Relaxed structures: Zn0.5625Cd0.4375Te/MgSe on ZnTe(001)

Each layer is strained to the substrate's lattice, and an alloy is one quasirandom cell.

A superlattice of the two layers (Cd11Mg24Se24Te24Zn13), relaxed in r2SCAN:
96
Lattice="8.6083 0 0 0 8.6083 0 0 0 36.6474" pbc="T T T"
Zn 0.025 0.02 0.724
Zn 4.278 0.024 0.702
Cd 4.272 4.296 0.748
Zn 0.027 4.283 0.772
Te 6.449 0.005 2.174
Te 2.159 0.08 2.269
Te 6.547 4.312 2.345
Te 2.06 4.215 2.442
Zn 2.145 2.085 3.98
Cd 6.465 2.092 4.026
Cd 2.142 6.515 4.022
Cd 6.468 6.53 4.029
Te 4.188 2.045 5.641
Te 0.119 2.032 5.654
Te 0.003 6.549 5.806
Te 4.303 6.549 5.789
Zn 0.038 0.035 7.36
Zn 4.265 0.037 7.363
Cd 0.051 4.24 7.359
Cd 4.259 4.249 7.36
Te 6.467 0.119 8.832
Te 2.14 0.007 8.957
Te 6.461 4.2 9.064
Te 2.154 4.305 9.19
Zn 2.141 2.088 10.594
Zn 6.488 2.086 10.59
Zn 2.139 6.527 10.592
Cd 6.496 6.537 10.582
Te 4.312 2.024 12.068
Te 0.011 2.119 12.156
Te 4.209 6.573 12.181
Te 0.117 6.478 12.273
Zn 0.041 4.265 13.719
Cd 4.26 4.26 13.732
Zn 0.036 0.033 13.774
Zn 4.268 0.034 13.776
Te 6.455 0.008 15.226
Te 6.559 4.305 15.29
Te 2.152 0.111 15.355
Te 2.048 4.193 15.425
Zn 2.133 2.13 17.049
Cd 6.473 2.135 17.041
Cd 2.131 6.478 17.027
Cd 6.475 6.483 17.028
Te 0.095 2.134 18.713
Te 4.207 2.154 18.67
Te 4.305 6.456 18.777
Te 8.605 6.466 18.822
Mg 4.288 0.031 20.437
Mg 4.288 4.274 20.434
Mg 0.01 0.028 20.481
Mg 0.01 4.27 20.45
Se 2.161 0.01 21.9
Se 6.442 0.023 21.868
Se 2.154 4.293 21.887
Se 6.449 4.279 21.855
Mg 2.152 2.154 23.32
Mg 6.449 2.154 23.312
Mg 2.152 6.453 23.296
Mg 6.45 6.453 23.265
Se 4.303 2.153 24.726
Se 8.602 2.153 24.72
Se 4.309 6.455 24.7
Se 8.597 6.455 24.695
Mg 4.302 4.31 26.127
Mg 8.603 4.31 26.127
Mg 4.303 8.602 26.127
Mg 8.604 8.602 26.126
Se 2.151 4.307 27.537
Se 6.451 4.306 27.538
Se 2.15 8.607 27.54
Se 6.452 8.607 27.542
Mg 2.155 2.155 28.958
Mg 6.448 2.155 28.954
Mg 2.154 6.455 28.959
Mg 6.448 6.455 28.956
Se 4.304 2.155 30.382
Se 8.603 2.164 30.36
Se 8.603 6.446 30.356
Se 4.304 6.456 30.379
Mg 8.6 8.607 31.75
Mg 4.308 4.308 31.806
Mg 8.601 4.308 31.791
Mg 4.309 8.607 31.8
Se 2.145 4.311 33.206
Se 6.461 4.317 33.23
Se 2.125 8.606 33.168
Se 6.481 8.6 33.194
Mg 2.123 2.139 34.587
Mg 6.484 2.14 34.609
Mg 2.124 6.474 34.607
Mg 6.488 6.474 34.654
Se 4.294 2.053 35.942
Se 4.283 6.566 35.981
Se 0.01 2.168 36.06
Se 0.028 6.442 36.103
